Relaxed point defects in AlLaN2 (P3121)

Each is one defect in a periodic cell, named by the atoms that it adds and removes. Nearby atoms may have rearranged, and its site needn't be the most stable one. Unless it was free, the lattice is the bulk crystal's, which may come from another functional.

N in place of one La atom (Al18La17N37, charge -3, atomic moments summing to 0.7 μB), loosely relaxed in r2SCAN:
72
Lattice="8.4186 4.8605 0 0 9.721 0 0 0 12.8649" pbc="T T T"
Al 1.561 2.79 0.007
N 6.34 4.269 0.715
N 3.483 9.123 0.702
N 0.691 4.234 0.766
La 1.819 6.539 1.082
La 7.369 6.602 1.085
La 4.609 11.424 1.125
N 1.433 1.433 1.344
N 7.148 11.203 1.339
N 4.35 6.358 1.356
Al 5.188 4.881 2.114
Al 2.327 9.734 2.148
Al 7.951 9.736 2.145
N 4.341 3.468 2.937
N 1.589 8.182 2.856
N 7.032 8.314 2.913
N 3.695 10.422 3.233
La 1.81 3.158 3.268
La 7.486 12.904 3.254
N 6.483 5.452 3.397
La 4.509 8.155 3.365
N 0.752 5.47 3.466
Al 7.219 6.925 4.239
Al 1.604 6.956 4.314
Al 4.369 11.752 4.297
N 0.414 2.357 5.039
N 6.055 11.859 5.047
N 3.253 6.746 5.11
La 4.817 4.832 5.29
La 7.564 9.697 5.365
N 3.279 2.902 5.615
N 0.381 7.392 5.635
N 6.09 7.365 5.645
N 4.233 9.469 6.107
Al 1.607 2.757 6.389
Al 4.411 7.564 6.366
Al 7.176 12.463 6.435
N 0.761 4.253 7.237
N 6.372 4.204 7.259
N 3.57 9.055 7.305
La 7.482 6.491 7.44
La 1.784 6.562 7.405
La 4.526 11.441 7.438
N 4.335 6.33 7.83
N 7.065 11.146 7.816
N 1.552 1.567 7.866
Al 5.167 4.869 8.582
Al 7.955 9.712 8.562
Al 2.305 9.786 8.581
N 7.121 8.248 9.334
N 1.52 8.285 9.328
N 4.311 3.461 9.429
La 1.806 3.225 9.646
La 4.613 8.032 9.641
La 7.394 12.855 9.613
N 0.697 5.495 9.941
N 6.378 5.454 9.946
N 3.524 10.336 9.955
Al 1.577 6.94 10.694
Al 7.202 6.927 10.697
Al 4.374 11.788 10.733
N 0.45 2.095 11.488
N 3.261 6.917 11.473
N 6.073 11.781 11.48
La 4.728 4.865 11.775
La 1.902 9.733 11.805
La 7.529 9.735 11.788
N 6.047 7.676 12.036
N 3.248 2.801 12.101
N 0.455 7.659 12.058
Al 7.195 12.529 12.846
Al 4.377 7.678 12.856

N in place of one La atom (Al18La17N37, charge -5, atomic moments summing to 0.7 μB), loosely relaxed in r2SCAN:
72
Lattice="8.4186 4.8605 0 0 9.721 0 0 0 12.8649" pbc="T T T"
Al 7.192 12.492 0.048
N 3.502 9.107 0.723
N 0.673 4.223 0.75
N 6.346 4.253 0.772
La 1.829 6.498 1.097
La 7.357 6.601 1.114
La 4.589 11.477 1.141
N 1.39 1.407 1.292
N 4.346 6.319 1.289
N 7.111 11.179 1.415
Al 2.27 9.718 2.094
Al 5.147 4.896 2.155
Al 7.999 9.734 2.172
N 1.532 8.196 2.799
N 4.285 3.468 2.908
N 7.096 8.309 2.942
La 4.568 8.223 3.209
N 3.517 10.538 3.196
La 1.847 3.062 3.327
La 7.469 13 3.28
N 6.394 5.53 3.443
N 0.828 5.467 3.468
Al 1.616 7.016 4.285
Al 7.176 6.961 4.315
Al 4.442 11.624 4.395
N 3.306 6.953 5.03
N 6.1 12.186 5.026
N 0.398 2.268 5.099
N 4.825 9.76 5.139
La 7.504 9.768 5.334
La 4.75 4.921 5.434
N 3.28 2.847 5.643
N 0.408 7.432 5.617
N 6.084 7.438 5.771
Al 4.366 8.151 6.088
Al 1.61 2.726 6.423
Al 7.214 12.535 6.448
N 0.785 4.228 7.253
N 6.475 4.254 7.339
La 1.882 6.661 7.414
La 4.516 11.218 7.361
La 7.501 6.499 7.481
N 3.577 8.902 7.553
N 7.055 11.116 7.757
N 1.61 1.531 7.911
N 4.127 6.037 7.925
Al 7.97 9.696 8.539
Al 5.17 4.75 8.628
Al 2.307 9.7 8.641
N 7.106 8.24 9.334
N 4.405 3.267 9.405
N 1.374 8.302 9.428
La 4.574 7.881 9.522
La 1.869 3.248 9.602
La 7.344 12.795 9.625
N 6.345 5.434 10.002
N 0.646 5.489 9.961
N 3.494 10.258 10.057
Al 1.535 6.918 10.729
Al 7.193 6.923 10.704
Al 4.377 11.711 10.766
N 0.459 2.101 11.453
N 3.225 6.873 11.488
N 6.052 11.743 11.568
La 4.733 4.841 11.809
La 1.872 9.71 11.787
La 7.498 9.701 11.791
N 3.247 2.811 12.11
N 0.439 7.602 12.126
N 6.062 7.648 12.076
Al 1.543 2.785 12.849
Al 4.359 7.661 12.813

N in place of one Al atom (Al17La18N37, charge +2), loosely relaxed in r2SCAN:
72
Lattice="8.4186 4.8605 0 0 9.721 0 0 0 12.8649" pbc="T T T"
Al 7.202 12.491 0.008
N 6.371 4.233 0.794
N 3.276 9.119 0.802
N 0.809 4.051 0.917
La 1.812 6.473 1.027
La 7.373 6.571 1.111
La 4.604 11.345 1.197
N 1.691 1.043 1.351
N 4.327 6.31 1.351
N 7.187 11.138 1.352
N 2.167 9.509 1.569
Al 5.164 4.854 2.152
Al 7.984 9.686 2.167
N 1.633 8.67 2.442
N 4.328 3.385 2.914
N 7.144 8.26 2.96
La 4.602 8.093 3.233
La 7.478 12.924 3.207
La 1.854 3.167 3.268
N 0.788 5.536 3.459
N 6.404 5.451 3.489
N 3.893 10.264 3.674
Al 7.236 6.91 4.298
Al 4.508 11.829 4.339
Al 1.626 6.703 4.526
N 0.522 2.079 5.04
N 3.319 6.951 5.052
N 6.18 11.962 5.079
La 2.089 9.775 5.253
La 4.829 4.875 5.391
La 7.447 9.727 5.39
N 3.307 2.837 5.647
N 0.546 7.72 5.601
N 6.12 7.619 5.676
Al 1.617 2.821 6.421
Al 7.287 12.583 6.445
Al 4.437 7.661 6.451
N 0.737 4.262 7.188
N 3.595 9.111 7.221
N 6.42 4.273 7.282
La 7.478 6.538 7.532
La 4.643 11.443 7.517
La 1.84 6.56 7.58
N 1.575 1.493 7.789
N 4.334 6.313 7.799
N 7.178 11.194 7.765
Al 2.376 9.722 8.532
Al 5.179 4.876 8.609
Al 7.984 9.723 8.569
N 4.355 3.392 9.391
N 1.52 8.283 9.373
N 7.155 8.279 9.401
La 1.852 3.18 9.617
La 4.633 8.052 9.647
La 7.403 12.88 9.645
N 0.788 5.455 9.916
N 3.551 10.316 9.928
N 6.35 5.484 9.993
Al 1.597 6.901 10.716
Al 4.418 11.733 10.743
Al 7.189 6.938 10.758
N 3.262 6.92 11.518
N 6.103 11.745 11.505
N 0.444 2.04 11.568
La 1.833 9.698 11.636
La 4.747 4.802 11.801
La 7.553 9.73 11.779
N 3.313 2.732 12.118
N 0.472 7.591 12.084
N 6.048 7.727 12.146
Al 1.641 2.756 12.802
Al 4.354 7.589 12.862

N in place of one Al atom (Al17La18N37, charge -2, atomic moments summing to 1.3 μB), loosely relaxed in r2SCAN:
72
Lattice="8.4186 4.8605 0 0 9.721 0 0 0 12.8649" pbc="T T T"
Al 7.222 12.493 0.019
N 3.849 9.147 0.561
N 0.738 4.192 0.816
N 6.415 4.239 0.801
La 1.829 6.563 1.087
La 7.345 6.595 1.092
La 4.559 11.256 1.232
N 1.704 1.445 1.252
N 4.395 6.257 1.254
N 7.212 11.186 1.387
Al 5.195 4.836 2.152
Al 7.97 9.701 2.173
N 1.059 1.025 2.288
N 1.666 7.974 2.949
N 7.064 8.273 2.899
N 4.301 3.465 2.994
La 4.4 8.091 3.09
La 7.602 12.962 3.188
La 1.851 3.244 3.309
N 6.391 5.463 3.498
N 0.711 5.342 3.617
N 3.908 10.292 3.641
Al 7.181 6.955 4.258
Al 4.51 11.845 4.338
Al 1.626 6.788 4.354
La 2.008 9.757 5.032
N 0.446 2.102 5.103
N 6.173 11.928 5.093
N 3.29 6.806 5.15
La 4.825 4.879 5.358
La 7.456 9.722 5.369
N 3.287 2.799 5.659
N 6.1 7.619 5.678
N 0.538 7.662 5.674
Al 1.606 2.789 6.442
Al 4.417 7.645 6.426
Al 7.279 12.55 6.454
N 0.776 4.257 7.22
N 3.578 9.107 7.185
N 6.433 4.26 7.26
La 7.473 6.529 7.475
La 1.845 6.559 7.48
La 4.629 11.399 7.496
N 1.557 1.483 7.826
N 4.384 6.316 7.826
N 7.159 11.169 7.792
Al 2.377 9.702 8.537
Al 5.213 4.849 8.594
Al 8.006 9.712 8.574
N 1.557 8.239 9.346
N 7.181 8.235 9.343
N 4.367 3.381 9.36
La 1.852 3.155 9.627
La 4.658 8.012 9.62
La 7.47 12.887 9.657
N 3.599 10.312 9.904
N 6.417 5.42 9.952
N 0.747 5.451 9.963
Al 1.618 6.902 10.717
Al 7.276 6.877 10.69
Al 4.436 11.75 10.731
N 3.316 6.884 11.445
N 0.531 2.046 11.484
N 6.126 11.783 11.492
La 4.783 4.798 11.82
La 7.515 9.711 11.79
La 2.092 9.664 11.864
N 6.154 7.576 12.012
N 3.305 2.766 12.085
N 0.498 7.644 12.085
Al 1.611 2.865 12.773
Al 4.482 7.596 12.768

N in place of one Al atom (Al17La18N37, charge -4), loosely relaxed in r2SCAN:
72
Lattice="8.4186 4.8605 0 0 9.721 0 0 0 12.8649" pbc="T T T"
Al 7.193 12.474 0.036
N 0.655 4.323 0.688
N 3.985 9.166 0.68
N 6.384 4.244 0.775
La 1.833 6.483 1.068
La 7.552 6.533 1.117
La 4.468 11.374 1.215
N 4.376 6.255 1.279
N 1.686 1.752 1.354
N 7.041 11.139 1.37
N 1.003 8.531 1.783
Al 5.225 4.871 2.145
Al 7.932 9.724 2.116
N 7.169 8.245 2.898
N 4.352 3.503 3.04
N 1.74 8.199 3.017
La 4.444 8.169 3.028
La 7.577 12.921 3.145
La 1.827 3.18 3.204
N 0.707 5.457 3.498
N 6.44 5.47 3.491
N 3.885 10.329 3.689
Al 1.614 6.846 4.322
Al 7.205 6.957 4.268
Al 4.502 11.868 4.376
N 0.491 2.056 5.05
N 3.291 6.888 5.094
La 2.076 9.75 5.162
N 6.141 11.872 5.172
La 4.819 4.907 5.326
La 7.484 9.761 5.338
N 3.303 2.842 5.701
N 0.534 7.623 5.684
N 6.121 7.648 5.669
Al 1.605 2.792 6.425
Al 4.426 7.675 6.414
Al 7.279 12.557 6.468
N 0.715 4.24 7.169
N 6.437 4.301 7.217
N 3.578 9.125 7.185
La 1.852 6.541 7.483
La 7.459 6.57 7.499
La 4.644 11.424 7.529
N 1.531 1.471 7.807
N 4.392 6.351 7.806
N 7.177 11.202 7.83
Al 5.225 4.877 8.568
Al 2.378 9.723 8.576
Al 8.017 9.725 8.575
N 4.374 3.423 9.326
N 1.576 8.199 9.274
N 7.161 8.272 9.361
La 1.843 3.124 9.687
La 4.614 8.074 9.679
La 7.489 12.91 9.693
N 3.652 10.348 9.846
N 0.814 5.432 9.924
N 6.444 5.452 9.908
Al 1.62 6.935 10.704
Al 7.276 6.896 10.704
Al 4.406 11.787 10.718
N 0.523 2.048 11.497
N 3.289 6.935 11.511
N 6.079 11.823 11.483
La 4.815 4.844 11.802
La 7.475 9.74 11.783
N 3.277 2.928 11.989
N 6.168 7.54 12.045
N 0.398 7.571 11.984
La 1.884 9.619 12.494
Al 1.617 2.921 12.8
Al 4.516 7.6 12.819

N in place of one Al atom (Al17La18N37, charge +1, atomic moments summing to 0.7 μB), loosely relaxed in r2SCAN:
72
Lattice="8.4186 4.8605 0 0 9.721 0 0 0 12.8649" pbc="T T T"
Al 4.35 7.619 0.002
Al 7.191 12.48 0.006
N 6.377 4.232 0.795
N 3.388 9.136 0.827
N 0.791 4.031 0.915
La 1.801 6.494 1.028
La 7.389 6.566 1.108
La 4.573 11.336 1.216
N 1.72 1.128 1.349
N 4.326 6.31 1.345
N 7.184 11.126 1.342
N 2.141 9.5 1.498
Al 5.166 4.86 2.151
Al 7.988 9.683 2.164
N 1.552 8.629 2.395
N 4.329 3.409 2.942
N 7.14 8.269 2.97
La 4.584 8.123 3.216
La 7.502 12.937 3.174
La 1.864 3.135 3.258
N 0.787 5.545 3.454
N 6.403 5.466 3.486
N 3.882 10.278 3.691
Al 7.232 6.92 4.305
Al 4.518 11.837 4.35
Al 1.638 6.751 4.48
N 0.52 2.079 5.047
N 3.326 6.949 5.055
N 6.19 11.949 5.088
La 2.094 9.782 5.231
La 4.831 4.872 5.385
La 7.459 9.736 5.381
N 0.554 7.717 5.613
N 3.318 2.834 5.67
N 6.124 7.623 5.689
Al 1.621 2.819 6.428
Al 7.292 12.586 6.447
Al 4.437 7.665 6.451
N 0.739 4.263 7.185
N 3.593 9.113 7.227
N 6.422 4.276 7.279
La 7.474 6.55 7.533
La 4.651 11.434 7.522
La 1.842 6.558 7.558
N 1.571 1.487 7.793
N 4.334 6.31 7.798
N 7.19 11.198 7.773
Al 2.372 9.72 8.547
Al 5.176 4.87 8.608
Al 7.99 9.718 8.569
N 4.352 3.385 9.385
N 1.519 8.267 9.361
N 7.147 8.277 9.395
La 1.837 3.157 9.646
La 4.623 8.052 9.645
La 7.404 12.878 9.662
N 0.794 5.442 9.913
N 3.541 10.308 9.947
N 6.345 5.481 9.989
Al 1.596 6.897 10.706
Al 4.41 11.733 10.748
Al 7.189 6.933 10.755
N 3.259 6.92 11.514
N 6.094 11.733 11.503
N 0.445 2.035 11.553
La 1.833 9.667 11.707
La 4.74 4.813 11.815
La 7.569 9.72 11.785
N 3.305 2.751 12.108
N 0.45 7.577 12.058
N 6.049 7.72 12.133
Al 1.643 2.698 12.845

N in place of one Al atom (Al17La18N37, charge -1, atomic moments summing to 0.6 μB), loosely relaxed in r2SCAN:
72
Lattice="8.4186 4.8605 0 0 9.721 0 0 0 12.8649" pbc="T T T"
Al 7.227 12.497 0.011
N 3.767 9.187 0.555
N 6.401 4.233 0.797
N 0.775 4.116 0.87
La 1.825 6.578 1.077
La 7.304 6.591 1.068
La 4.625 11.26 1.232
N 4.402 6.287 1.259
N 1.642 1.375 1.377
N 7.242 11.162 1.357
Al 5.183 4.843 2.148
Al 7.987 9.69 2.178
N 1.104 0.822 2.3
N 1.656 8.02 2.931
N 7.08 8.258 2.89
N 4.297 3.459 2.981
La 4.424 8.096 3.117
La 7.593 12.974 3.182
La 1.874 3.272 3.339
N 6.381 5.468 3.494
N 0.732 5.365 3.606
N 3.918 10.287 3.647
Al 1.624 6.825 4.349
Al 7.184 6.954 4.257
Al 4.511 11.845 4.337
N 0.461 2.102 5.078
N 3.297 6.827 5.127
La 2.039 9.766 5.102
N 6.176 11.944 5.086
La 4.832 4.877 5.369
La 7.445 9.737 5.365
N 3.288 2.816 5.654
N 6.109 7.618 5.676
N 0.547 7.678 5.679
Al 1.605 2.794 6.435
Al 4.421 7.65 6.419
Al 7.284 12.557 6.45
N 0.763 4.249 7.216
N 3.587 9.11 7.182
N 6.435 4.259 7.273
La 7.468 6.537 7.484
La 1.848 6.552 7.476
La 4.635 11.411 7.499
N 1.555 1.473 7.802
N 4.391 6.313 7.81
N 7.159 11.172 7.788
Al 2.382 9.699 8.521
Al 5.212 4.852 8.602
Al 7.999 9.712 8.572
N 1.555 8.247 9.344
N 4.354 3.391 9.38
N 7.178 8.238 9.354
La 1.847 3.16 9.597
La 4.653 8.011 9.611
La 7.465 12.893 9.657
N 3.592 10.321 9.89
N 0.752 5.447 9.956
N 6.408 5.434 9.962
Al 1.622 6.898 10.706
Al 7.258 6.892 10.709
Al 4.435 11.741 10.736
N 3.314 6.887 11.444
N 0.52 2.035 11.498
N 6.126 11.77 11.493
La 4.773 4.813 11.814
La 2.066 9.659 11.781
La 7.529 9.716 11.78
N 6.137 7.61 12.038
N 3.311 2.714 12.123
N 0.498 7.635 12.074
Al 1.612 2.865 12.733
Al 4.447 7.635 12.772

N in place of one Al atom (Al17La18N37, charge -3, atomic moments summing to 0.7 μB), loosely relaxed in r2SCAN:
72
Lattice="8.4186 4.8605 0 0 9.721 0 0 0 12.8649" pbc="T T T"
Al 7.21 12.481 0.016
N 3.826 9.13 0.572
N 0.737 4.233 0.788
N 6.41 4.235 0.791
La 7.47 6.526 1.096
La 1.827 6.57 1.089
La 4.518 11.255 1.24
N 1.678 1.535 1.315
N 4.369 6.241 1.254
N 7.201 11.186 1.389
Al 5.204 4.842 2.147
Al 7.971 9.701 2.166
N 1.019 1.08 2.425
N 7.08 8.262 2.887
N 4.346 3.459 3.003
N 1.67 7.997 2.956
La 4.45 8.071 3.092
La 7.582 12.95 3.18
La 1.867 3.207 3.253
N 6.376 5.464 3.507
N 0.704 5.363 3.599
N 3.963 10.279 3.608
Al 7.191 6.952 4.25
Al 4.527 11.833 4.333
Al 1.626 6.793 4.352
La 1.948 9.793 4.853
N 0.417 2.113 5.147
N 3.292 6.797 5.148
N 6.18 11.908 5.099
La 4.815 4.868 5.352
La 7.487 9.709 5.361
N 3.291 2.767 5.648
N 6.089 7.629 5.659
N 0.537 7.663 5.669
Al 1.614 2.782 6.446
Al 4.414 7.652 6.423
Al 7.28 12.543 6.452
N 0.801 4.271 7.22
N 3.608 9.101 7.231
N 6.439 4.258 7.254
La 7.477 6.529 7.46
La 1.847 6.581 7.476
La 4.623 11.377 7.485
N 4.388 6.308 7.819
N 7.163 11.164 7.789
N 1.563 1.502 7.854
Al 2.375 9.707 8.546
Al 5.219 4.844 8.589
Al 8.013 9.71 8.572
N 1.542 8.245 9.347
N 7.174 8.233 9.325
N 4.378 3.371 9.355
La 1.851 3.162 9.645
La 4.648 8.01 9.623
La 7.46 12.875 9.656
N 3.592 10.304 9.926
N 6.42 5.414 9.951
N 0.731 5.459 9.971
Al 1.609 6.91 10.721
Al 7.27 6.881 10.685
Al 4.431 11.748 10.733
N 3.306 6.874 11.446
N 0.526 2.072 11.471
N 6.123 11.776 11.486
La 4.786 4.804 11.819
La 7.506 9.69 11.805
La 2.069 9.686 11.9
N 6.141 7.581 11.997
N 3.296 2.765 12.079
N 0.49 7.658 12.09
Al 1.612 2.852 12.811
Al 4.485 7.589 12.772

La in place of one N atom (Al18La19N35, charge +2), relaxed in r2SCAN:
72
Lattice="8.4186 4.8605 0 0 9.721 0 0 0 12.8649" pbc="T T T"
Al 7.217 12.463 0.052
N 3.455 8.946 0.675
N 0.709 4.23 0.833
N 6.351 4.195 0.821
La 7.456 6.439 1.033
La 1.811 6.604 1.086
La 4.383 11.983 1.058
La 5.721 9.396 1.246
N 4.244 6.184 1.26
N 1.642 1.483 1.353
N 7.28 11.226 1.512
Al 2.472 9.715 2.108
Al 5.184 4.912 2.155
Al 8.215 9.784 2.298
N 1.654 8.279 2.992
N 4.413 3.535 3.109
La 1.904 3.148 3.301
N 3.798 10.339 3.32
La 7.476 12.975 3.284
N 6.39 5.623 3.42
La 4.568 7.795 3.353
N 0.922 5.428 3.626
Al 4.526 11.747 4.281
Al 1.65 6.938 4.353
Al 7.271 6.872 4.392
N 0.533 2.039 5.06
N 6.175 11.82 5.097
N 3.31 6.903 5.164
La 2.058 9.717 5.349
La 4.748 4.799 5.407
La 7.579 9.76 5.422
N 3.317 2.672 5.632
N 6.118 7.665 5.625
N 0.531 7.703 5.674
Al 1.643 2.766 6.443
Al 4.463 7.64 6.485
Al 7.278 12.543 6.465
N 0.8 4.226 7.2
N 6.408 4.253 7.235
N 3.606 9.095 7.237
La 1.856 6.549 7.52
La 4.677 11.374 7.523
La 7.48 6.513 7.559
N 1.547 1.435 7.785
N 4.383 6.304 7.816
N 7.192 11.165 7.787
Al 8.019 9.694 8.545
Al 5.207 4.846 8.589
Al 2.367 9.7 8.563
N 4.428 3.351 9.375
N 1.497 8.267 9.353
N 7.17 8.265 9.372
La 1.868 3.141 9.639
La 4.641 8.06 9.644
La 7.428 12.875 9.668
N 0.797 5.45 9.886
N 3.539 10.304 9.934
N 6.404 5.453 9.951
Al 1.607 6.91 10.678
Al 7.184 6.929 10.738
Al 4.406 11.718 10.733
N 3.282 6.811 11.382
N 0.417 2.077 11.542
La 7.716 9.727 11.65
La 4.728 4.817 11.714
N 6.017 11.671 11.66
La 1.891 9.733 11.756
N 3.159 2.837 11.934
N 0.442 7.576 12.045
N 6.036 7.708 12.1
Al 4.302 7.458 12.752
Al 1.542 2.807 12.855

La in place of one N atom (Al18La19N35, charge +4), loosely relaxed in r2SCAN:
72
Lattice="8.4186 4.8605 0 0 9.721 0 0 0 12.8649" pbc="T T T"
Al 1.564 2.795 -0.001
Al 7.185 12.431 0.059
La 5.779 9.573 0.566
N 3.509 9.006 0.692
N 0.694 4.207 0.836
N 6.302 4.205 0.772
La 7.546 6.383 1.058
La 1.735 6.558 1.129
La 4.319 11.949 1.203
N 1.608 1.467 1.363
N 4.209 6.267 1.397
N 7.238 11.248 1.552
Al 2.433 9.706 2.125
Al 5.189 4.941 2.171
Al 8.082 9.728 2.284
N 1.63 8.251 2.965
N 4.382 3.551 3.1
La 4.536 7.908 3.331
La 7.469 12.949 3.319
La 1.854 3.178 3.355
N 6.418 5.628 3.396
N 3.703 10.362 3.392
N 0.831 5.424 3.601
Al 1.632 6.917 4.341
Al 4.484 11.763 4.331
Al 7.252 6.853 4.42
N 0.522 2.05 5.06
N 3.317 6.924 5.112
N 6.145 11.832 5.113
La 4.752 4.82 5.429
La 2.005 9.712 5.38
La 7.556 9.762 5.441
N 6.113 7.675 5.625
N 3.313 2.732 5.665
N 0.517 7.689 5.659
Al 1.638 2.776 6.443
Al 4.457 7.648 6.472
Al 7.275 12.548 6.47
N 0.784 4.222 7.181
N 6.422 4.262 7.241
N 3.61 9.093 7.253
La 1.865 6.544 7.512
La 4.691 11.372 7.529
La 7.482 6.524 7.569
N 1.557 1.437 7.779
N 4.389 6.302 7.809
N 7.199 11.175 7.801
Al 8.04 9.693 8.515
Al 5.224 4.847 8.589
Al 2.369 9.703 8.568
N 4.494 3.343 9.444
N 1.49 8.284 9.355
N 7.213 8.298 9.429
La 1.933 3.1 9.587
La 4.66 8.065 9.629
La 7.445 12.892 9.648
N 0.921 5.454 9.795
N 6.428 5.471 9.936
N 3.514 10.316 9.966
Al 1.641 6.931 10.651
Al 7.22 6.917 10.747
Al 4.419 11.692 10.789
N 3.289 6.817 11.398
N 0.461 2.068 11.535
La 7.998 9.723 11.525
La 4.75 4.838 11.667
La 1.896 9.714 11.737
N 5.998 11.456 11.759
N 3.223 2.862 12.032
N 0.409 7.515 12.018
N 6.041 7.603 12.163
Al 4.239 7.417 12.82

La in place of one N atom (Al18La19N35, charge +6), loosely relaxed in r2SCAN:
72
Lattice="8.4186 4.8605 0 0 9.721 0 0 0 12.8649" pbc="T T T"
N 3.735 9.131 0.657
N 6.342 4.21 0.762
N 0.768 4.213 0.875
La 7.595 6.242 0.926
La 1.989 6.659 0.889
La 4.451 11.848 0.924
N 4.385 6.379 1.346
N 1.723 1.463 1.383
N 7.126 11.189 1.42
La 5.729 9.277 1.714
Al 5.188 4.905 2.107
Al 2.565 9.683 2.116
Al 8.397 10.104 2.086
N 1.758 8.167 2.93
N 4.37 3.469 2.957
La 1.881 3.182 3.286
N 4.012 10.155 3.31
La 7.422 12.972 3.299
N 6.376 5.611 3.386
La 4.299 7.541 3.568
N 0.677 5.376 3.699
Al 4.516 11.711 4.221
Al 1.502 6.895 4.373
Al 7.184 6.649 4.585
N 0.466 2.098 5.006
N 6.138 11.88 5.063
N 3.134 6.732 5.266
La 1.993 9.729 5.394
N 3.257 2.627 5.542
La 4.668 4.676 5.505
La 7.473 9.716 5.538
N 6.001 7.614 5.593
N 0.463 7.801 5.623
Al 1.599 2.782 6.416
Al 7.241 12.572 6.449
Al 4.386 7.589 6.533
N 0.746 4.213 7.219
N 6.375 4.281 7.222
N 3.57 9.088 7.207
La 1.788 6.547 7.54
La 4.649 11.366 7.521
N 1.529 1.431 7.735
La 7.49 6.52 7.661
N 7.183 11.165 7.746
N 4.322 6.306 7.863
Al 2.353 9.715 8.546
Al 5.192 4.87 8.588
Al 7.998 9.718 8.586
N 4.392 3.396 9.345
N 1.52 8.295 9.376
N 7.163 8.299 9.435
La 1.87 3.186 9.619
La 4.645 8.085 9.601
La 7.447 12.907 9.635
N 0.786 5.476 9.918
N 6.409 5.501 9.939
N 3.563 10.352 9.884
Al 1.617 6.936 10.677
Al 4.436 11.77 10.668
Al 7.238 6.941 10.761
N 3.29 6.919 11.477
N 0.48 2.008 11.567
La 4.763 4.869 11.638
N 6.064 11.774 11.551
La 1.985 9.74 11.679
La 7.627 9.754 11.677
N 3.218 2.903 11.967
N 0.496 7.633 12.087
N 6.204 7.677 12.22
Al 4.459 7.576 12.729
Al 7.231 12.507 12.846
Al 1.592 2.8 12.856

La in place of one N atom (Al18La19N35, charge -2), loosely relaxed in r2SCAN:
72
Lattice="8.4186 4.8605 0 0 9.721 0 0 0 12.8649" pbc="T T T"
Al 1.701 2.888 0.012
N 1.406 4.534 0.742
N 3.399 9.066 0.656
N 6.17 4.076 0.779
La 7.582 6.258 1.067
La 1.861 6.819 1.063
La 4.601 11.576 1.069
N 7.42 11.147 1.236
N 1.664 1.573 1.352
N 4.458 6.429 1.36
La 5.956 8.78 1.559
Al 0.016 4.881 2
Al 2.352 9.757 2.136
Al 5.159 4.901 2.16
N 4.422 3.439 3.046
N 1.623 8.306 3.095
La 7.373 12.746 3.183
La 1.926 3.149 3.252
N 6.455 5.374 3.501
N 3.392 10.445 3.542
N 0.818 5.46 3.569
La 4.418 8.011 3.623
Al 7.21 6.893 4.246
Al 4.426 11.748 4.32
Al 1.592 6.901 4.369
N 0.44 2.088 5.102
N 6.047 11.792 5.2
N 3.197 6.776 5.291
La 1.839 9.732 5.348
La 7.53 9.727 5.313
La 4.816 4.794 5.367
N 6.035 7.576 5.637
N 3.278 2.798 5.68
N 0.441 7.61 5.68
Al 1.598 2.805 6.437
Al 4.401 7.595 6.542
Al 7.218 12.506 6.49
N 0.738 4.236 7.206
N 3.595 9.121 7.178
N 6.422 4.268 7.264
La 1.824 6.494 7.501
La 7.45 6.561 7.5
La 4.627 11.399 7.49
N 1.533 1.451 7.794
N 7.134 11.161 7.83
N 4.383 6.323 7.9
Al 2.387 9.699 8.533
Al 5.226 4.863 8.63
Al 7.986 9.703 8.57
N 1.551 8.244 9.286
N 7.175 8.229 9.321
N 4.375 3.39 9.352
La 1.853 3.156 9.65
La 4.654 8.068 9.675
La 7.447 12.884 9.668
N 0.808 5.433 9.896
N 3.583 10.312 9.871
N 6.418 5.447 10.011
Al 1.611 6.927 10.649
Al 7.2 6.965 10.749
Al 4.456 11.726 10.674
N 3.272 6.867 11.411
N 6.116 11.752 11.479
N 0.441 2.223 11.59
La 4.658 4.795 11.801
La 1.903 9.8 11.757
La 7.716 9.751 11.828
N 3.279 2.7 11.944
N 0.451 7.696 11.911
N 6.014 7.779 11.984
Al 4.311 7.598 12.722
Al 7.253 12.528 12.82

La in place of one N atom (Al18La19N35, charge -4), loosely relaxed in r2SCAN:
72
Lattice="8.4186 4.8605 0 0 9.721 0 0 0 12.8649" pbc="T T T"
Al 1.724 2.909 0.002
N 3.431 9.033 0.672
N 1.391 4.492 0.841
N 6.091 3.972 0.924
La 7.641 6.146 0.954
La 1.843 6.808 1.055
La 4.663 11.567 1.051
N 7.423 11.146 1.236
N 1.678 1.549 1.303
N 4.458 6.411 1.355
La 6.008 8.618 1.559
Al 8.413 9.771 2.046
Al 2.349 9.74 2.11
Al 5.122 4.9 2.205
N 4.33 3.469 3.098
N 1.646 8.312 3.129
La 7.385 12.793 3.144
La 1.884 3.123 3.219
N 6.405 5.379 3.547
N 3.374 10.456 3.53
N 0.805 5.462 3.612
La 4.404 8.035 3.624
Al 7.181 6.93 4.204
Al 4.391 11.762 4.332
Al 1.579 6.911 4.384
N 0.41 2.071 5.098
N 6.024 11.764 5.19
N 3.175 6.79 5.306
La 7.492 9.717 5.299
La 4.77 4.81 5.365
La 1.833 9.741 5.356
N 3.259 2.775 5.712
N 0.424 7.635 5.684
N 6.013 7.592 5.663
Al 1.569 2.796 6.433
Al 7.194 12.51 6.477
Al 4.38 7.601 6.55
N 0.7 4.242 7.155
N 6.377 4.273 7.215
N 3.579 9.133 7.173
La 1.8 6.506 7.492
La 7.427 6.561 7.517
La 4.631 11.399 7.508
N 1.512 1.45 7.802
N 7.139 11.196 7.847
N 4.31 6.311 7.888
Al 2.395 9.715 8.544
Al 5.207 4.871 8.592
Al 7.991 9.716 8.552
N 1.575 8.257 9.316
N 7.167 8.269 9.318
N 4.41 3.396 9.359
La 1.874 3.173 9.673
La 4.678 8.055 9.672
La 7.475 12.947 9.72
N 0.88 5.415 9.803
N 6.43 5.541 9.859
N 3.621 10.327 9.855
Al 1.669 6.867 10.617
Al 7.223 6.984 10.743
Al 4.471 11.738 10.695
N 3.322 6.812 11.379
N 6.131 11.842 11.516
N 0.468 2.316 11.564
La 4.837 4.789 11.805
La 1.818 9.76 11.792
La 7.747 9.842 11.833
N 0.502 7.462 11.89
N 3.31 2.732 11.958
N 6.008 7.75 11.973
Al 4.3 7.573 12.709
Al 7.353 12.651 12.861
